Relaxed structures: C2/m As2Te3(001) on Pm-3m CsCl(110)

5 cells of As2Te3(001) on 6 of CsCl(110), with [150] along [2-21]; the film is strained by −0.3% and −3.2% in the plane and +1.1% along its normal. The learned potential PET-MAD placed the film on the substrate, for up to three pairs of terminations. DFT then relaxed up to 6 Å on each side of the interface, with the rest of the substrate held and the rest of the film rigid, and the same atoms of each slab alone.

The interface (60 As, 42 Cl, 42 Cs and 90 Te atoms), relaxed in r2SCAN+rVV10:
234
Lattice="4.0925 11.5753 0 -12.2774 0 0 0 0 64" pbc="T T F"
Cs -12.274 0 7.356
Cs -8.181 0 7.356
Cs -4.089 0 7.356
Cl -10.231 2.89 7.376
Cl -6.138 2.89 7.376
Cl -2.046 2.89 7.376
Cs -8.181 5.787 7.356
Cs -4.089 5.787 7.356
Cs 0.004 5.787 7.356
Cl -6.138 8.677 7.376
Cl -2.046 8.677 7.376
Cl 2.047 8.677 7.376
Cl -10.234 0.001 10.222
Cl -6.141 0.001 10.222
Cl -2.049 0.001 10.222
Cs -8.177 2.9 10.244
Cs -4.085 2.9 10.244
Cs 0.008 2.9 10.244
Cl -6.141 5.788 10.222
Cl -2.049 5.788 10.222
Cl 2.044 5.788 10.222
Cs -8.177 8.688 10.244
Cs -4.085 8.688 10.244
Cs 0.008 8.688 10.244
Cs -8.185 0 13.155
Cs -4.093 0 13.155
Cs 0 0 13.155
Cl -10.231 2.894 13.155
Cl -6.139 2.894 13.155
Cl -2.046 2.894 13.155
Cs -8.185 5.788 13.155
Cs -4.093 5.788 13.155
Cs 0 5.788 13.155
Cl -6.139 8.681 13.155
Cl -2.046 8.681 13.155
Cl 2.046 8.681 13.155
Cl -10.231 0 16.049
Cl -6.139 0 16.049
Cl -2.046 0 16.049
Cs -8.185 2.894 16.049
Cs -4.093 2.894 16.049
Cs 0 2.894 16.049
Cl -6.139 5.788 16.049
Cl -2.046 5.788 16.049
Cl 2.046 5.788 16.049
Cs -8.185 8.681 16.049
Cs -4.093 8.681 16.049
Cs 0 8.681 16.049
Cs -8.185 0 18.942
Cs -4.093 0 18.942
Cs 0 0 18.942
Cl -10.231 2.894 18.942
Cl -6.139 2.894 18.942
Cl -2.046 2.894 18.942
Cs -8.185 5.788 18.942
Cs -4.093 5.788 18.942
Cs 0 5.788 18.942
Cl -6.139 8.681 18.942
Cl -2.046 8.681 18.942
Cl 2.046 8.681 18.942
Cs -4.08 2.837 21.817
Cl -6.166 5.785 21.779
Cl -2.004 5.783 21.819
Cs -8.203 8.688 21.831
Cs -4.095 8.715 21.846
Cl -10.214 0.018 21.869
Cs -8.18 2.882 21.883
Cs 0.021 2.918 21.874
Cl 2.033 5.793 21.894
Cs -0.009 8.671 21.907
Cl -2.052 11.559 21.908
Cl 2.041 11.565 21.856
Cs -4.095 5.7 24.454
Cs -8.166 11.55 24.641
Cl -6.119 2.878 24.686
Cl -2.006 2.869 24.702
Cs -8.171 5.898 24.678
Cl -6.13 8.686 24.66
Cs -4.102 0.043 24.808
Cl -10.154 2.958 24.828
Cl -2.111 8.629 24.787
Cl 1.992 8.697 24.79
Cs 0.001 5.755 24.91
Cs -4.089 11.553 24.894
As -10.69 1.612 27.825
As -7.385 3.942 27.845
As -0.79 8.537 27.811
As 2.434 10.864 27.926
As -4.129 6.281 27.95
Te 0.178 3.645 28.619
Te -2.232 10.566 28.57
Te -3.091 1.335 28.663
Te -8.831 5.968 28.658
Te -5.562 8.309 28.683
Te -8.449 1.94 29.3
Te -5.197 4.279 29.401
Te -1.878 6.598 29.383
Te 1.37 8.902 29.415
Te -7.626 11.238 29.419
As -1.02 1.868 30.643
As -10.036 4.173 30.61
As -6.757 6.514 30.637
As -3.483 8.811 30.633
As -0.197 11.135 30.613
Te -5.711 1.545 31.811
Te -2.431 3.867 31.819
Te 0.85 6.163 31.797
Te -8.162 8.498 31.831
Te -4.876 10.81 31.81
Te -11.065 2.182 32.361
Te -7.794 4.499 32.361
Te -4.507 6.823 32.35
Te -1.236 9.132 32.364
Te 2.028 11.448 32.358
As -3.489 1.872 33.531
As -0.215 4.187 33.531
As -9.218 6.502 33.531
As -5.944 8.817 33.531
As -2.67 11.132 33.531
Te -8.277 1.761 34.993
Te -5.002 4.076 34.993
Te -1.728 6.391 34.993
Te 1.546 8.706 34.993
Te -7.458 11.021 34.993
Te -4.622 0.034 35.492
Te -1.348 2.349 35.492
Te -10.351 4.664 35.492
Te -7.077 6.979 35.492
Te -3.803 9.294 35.492
As -6.019 2.022 36.495
As -2.745 4.337 36.495
As 0.529 6.652 36.495
As -8.474 8.967 36.495
As -5.2 11.283 36.495
As -2.196 0.027 37.788
As -11.2 2.342 37.788
As -7.926 4.657 37.788
As -4.652 6.972 37.788
As -1.378 9.287 37.788
Te -3.585 2.02 38.809
Te -0.311 4.335 38.809
Te -9.314 6.65 38.809
Te -6.04 8.965 38.809
Te -2.767 11.28 38.809
Te 0.07 0.286 39.288
Te -8.934 2.601 39.288
Te -5.66 4.916 39.288
Te -2.386 7.231 39.288
Te 0.888 9.546 39.288
As -4.721 0.164 40.757
As -1.447 2.479 40.757
As -10.45 4.795 40.757
As -7.176 7.11 40.757
As -3.902 9.425 40.757
Te -6.147 2.201 41.898
Te -2.873 4.516 41.898
Te 0.401 6.831 41.898
Te -8.603 9.146 41.898
Te -5.329 11.461 41.898
Te -2.505 0.484 42.502
Te 0.769 2.799 42.502
Te -8.234 5.114 42.502
Te -4.96 7.429 42.502
Te -1.686 9.745 42.502
As -7.215 0.197 43.634
As -3.941 2.512 43.634
As -0.667 4.827 43.634
As -9.671 7.142 43.634
As -6.397 9.457 43.634
Te -12.003 0.085 45.097
Te -8.729 2.4 45.097
Te -5.455 4.715 45.097
Te -2.181 7.03 45.097
Te 1.093 9.345 45.097
Te -5.074 0.673 45.595
Te -1.8 2.989 45.595
Te 1.474 5.303 45.595
Te -7.529 7.619 45.595
Te -4.255 9.934 45.595
As -9.745 0.347 46.599
As -6.471 2.662 46.599
As -3.197 4.977 46.599
As 0.077 7.292 46.599
As 3.351 9.607 46.599
As -2.649 0.667 47.891
As 0.625 2.982 47.891
As -8.378 5.297 47.891
As -5.104 7.612 47.891
As -1.83 9.927 47.891
Te -7.311 0.344 48.913
Te -4.037 2.659 48.913
Te -0.763 4.974 48.913
Te 2.511 7.289 48.913
Te -6.493 9.604 48.913
Te -0.383 0.925 49.391
Te -9.386 3.24 49.391
Te -6.112 5.556 49.391
Te -2.838 7.871 49.391
Te 0.436 10.186 49.391
As -5.173 0.804 50.86
As -1.899 3.119 50.86
As 1.375 5.434 50.86
As -7.628 7.749 50.86
As -4.354 10.064 50.86
Te -9.886 0.52 51.987
Te -6.612 2.835 51.987
Te -3.338 5.15 51.987
Te -0.064 7.465 51.987
Te 3.21 9.78 51.987
Te -2.977 1.171 52.639
Te 0.297 3.487 52.639
Te -8.706 5.802 52.639
Te -5.432 8.117 52.639
Te -2.158 10.432 52.639
As -7.689 0.875 53.771
As -4.415 3.19 53.771
As -1.141 5.505 53.771
As 2.133 7.82 53.771
As -6.87 10.136 53.771
Te -0.262 0.805 55.092
Te -9.265 3.12 55.092
Te -5.991 5.435 55.092
Te -2.717 7.75 55.092
Te 0.557 10.065 55.092
Te -5.614 1.425 55.766
Te -2.34 3.74 55.766
Te 0.934 6.056 55.766
Te -8.069 8.371 55.766
Te -4.795 10.686 55.766
As -10.316 1.129 56.569
As -7.042 3.444 56.569
As -3.768 5.759 56.569
As -0.494 8.074 56.569
As 2.78 10.389 56.569

The strained slab of C2/m As2Te3(001) alone (60 As and 90 Te atoms), relaxed in r2SCAN+rVV10:
150
Lattice="4.0925 11.5753 0 -12.2774 0 0 0 0 43.2" pbc="T T F"
As -10.68 1.645 7.265
As -7.406 3.96 7.264
As -4.132 6.275 7.264
As -0.857 8.59 7.264
As 2.416 10.905 7.265
Te -3.103 1.351 8.054
Te 0.17 3.666 8.053
Te -8.833 5.981 8.052
Te -5.559 8.296 8.054
Te -2.284 10.611 8.053
Te -8.466 1.988 8.774
Te -5.193 4.302 8.773
Te -1.919 6.617 8.773
Te 1.355 8.933 8.774
Te -7.649 11.248 8.774
As -1.041 1.895 10.039
As -10.045 4.21 10.038
As -6.772 6.524 10.038
As -3.497 8.84 10.038
As -0.223 11.156 10.038
Te -5.727 1.578 11.2
Te -2.453 3.893 11.2
Te 0.821 6.208 11.2
Te -8.182 8.523 11.2
Te -4.908 10.838 11.2
Te -11.095 2.231 11.784
Te -7.822 4.546 11.785
Te -4.548 6.861 11.784
Te -1.273 9.177 11.785
Te 2.001 11.491 11.785
As -3.529 1.926 12.935
As -0.255 4.241 12.935
As -9.258 6.556 12.935
As -5.984 8.871 12.935
As -2.71 11.186 12.935
Te -8.316 1.815 14.398
Te -5.043 4.13 14.398
Te -1.768 6.445 14.398
Te 1.506 8.76 14.398
Te -7.498 11.075 14.398
Te -4.662 0.088 14.896
Te -1.387 2.403 14.896
Te -10.391 4.718 14.896
Te -7.117 7.033 14.896
Te -3.843 9.348 14.896
As -6.059 2.076 15.9
As -2.785 4.391 15.9
As 0.489 6.707 15.9
As -8.514 9.022 15.9
As -5.24 11.337 15.9
As -2.236 0.081 17.192
As -11.24 2.396 17.192
As -7.966 4.711 17.192
As -4.692 7.027 17.192
As -1.418 9.342 17.192
Te -3.625 2.074 18.214
Te -0.351 4.389 18.214
Te -9.354 6.704 18.214
Te -6.08 9.019 18.214
Te -2.807 11.334 18.214
Te 0.03 0.34 18.692
Te -8.974 2.655 18.692
Te -5.7 4.97 18.692
Te -2.426 7.285 18.692
Te 0.848 9.6 18.692
As -4.761 0.219 20.161
As -1.487 2.534 20.161
As -10.49 4.849 20.161
As -7.216 7.164 20.161
As -3.942 9.479 20.161
Te -6.187 2.255 21.303
Te -2.913 4.57 21.303
Te 0.361 6.885 21.303
Te -8.643 9.2 21.303
Te -5.369 11.515 21.303
Te -2.545 0.538 21.907
Te 0.729 2.854 21.907
Te -8.274 5.169 21.907
Te -5 7.484 21.907
Te -1.726 9.799 21.907
As -7.255 0.251 23.039
As -3.981 2.566 23.039
As -0.707 4.881 23.039
As -9.711 7.196 23.039
As -6.437 9.511 23.039
Te -12.043 0.139 24.501
Te -8.769 2.454 24.501
Te -5.495 4.769 24.501
Te -2.221 7.085 24.501
Te 1.053 9.4 24.501
Te -5.114 0.728 24.999
Te -1.84 3.043 24.999
Te 1.434 5.358 24.999
Te -7.569 7.673 24.999
Te -4.295 9.988 24.999
As -9.785 0.401 26.004
As -6.511 2.716 26.004
As -3.237 5.031 26.004
As 0.037 7.346 26.004
As 3.311 9.661 26.004
As -2.689 0.721 27.296
As 0.585 3.036 27.296
As -8.418 5.351 27.296
As -5.144 7.666 27.296
As -1.87 9.981 27.296
Te -7.351 0.398 28.317
Te -4.077 2.713 28.317
Te -0.803 5.029 28.317
Te 2.471 7.344 28.317
Te -6.533 9.659 28.317
Te -0.423 0.98 28.796
Te -9.426 3.295 28.796
Te -6.152 5.61 28.796
Te -2.878 7.925 28.796
Te 0.396 10.24 28.796
As -5.213 0.858 30.265
As -1.939 3.173 30.265
As 1.335 5.488 30.265
As -7.668 7.803 30.265
As -4.394 10.118 30.265
Te -9.926 0.574 31.392
Te -6.652 2.889 31.392
Te -3.378 5.204 31.392
Te -0.104 7.519 31.392
Te 3.17 9.834 31.392
Te -3.017 1.226 32.044
Te 0.257 3.541 32.044
Te -8.746 5.856 32.044
Te -5.472 8.171 32.044
Te -2.198 10.486 32.044
As -7.729 0.929 33.175
As -4.455 3.245 33.175
As -1.181 5.56 33.175
As 2.093 7.875 33.175
As -6.91 10.19 33.175
Te -0.301 0.859 34.497
Te -9.305 3.175 34.497
Te -6.031 5.49 34.497
Te -2.757 7.805 34.497
Te 0.517 10.12 34.497
Te -5.654 1.48 35.17
Te -2.38 3.795 35.17
Te 0.894 6.11 35.17
Te -8.109 8.425 35.17
Te -4.835 10.74 35.17
As -10.356 1.183 35.973
As -7.082 3.498 35.973
As -3.808 5.814 35.973
As -0.534 8.129 35.973
As 2.74 10.444 35.973
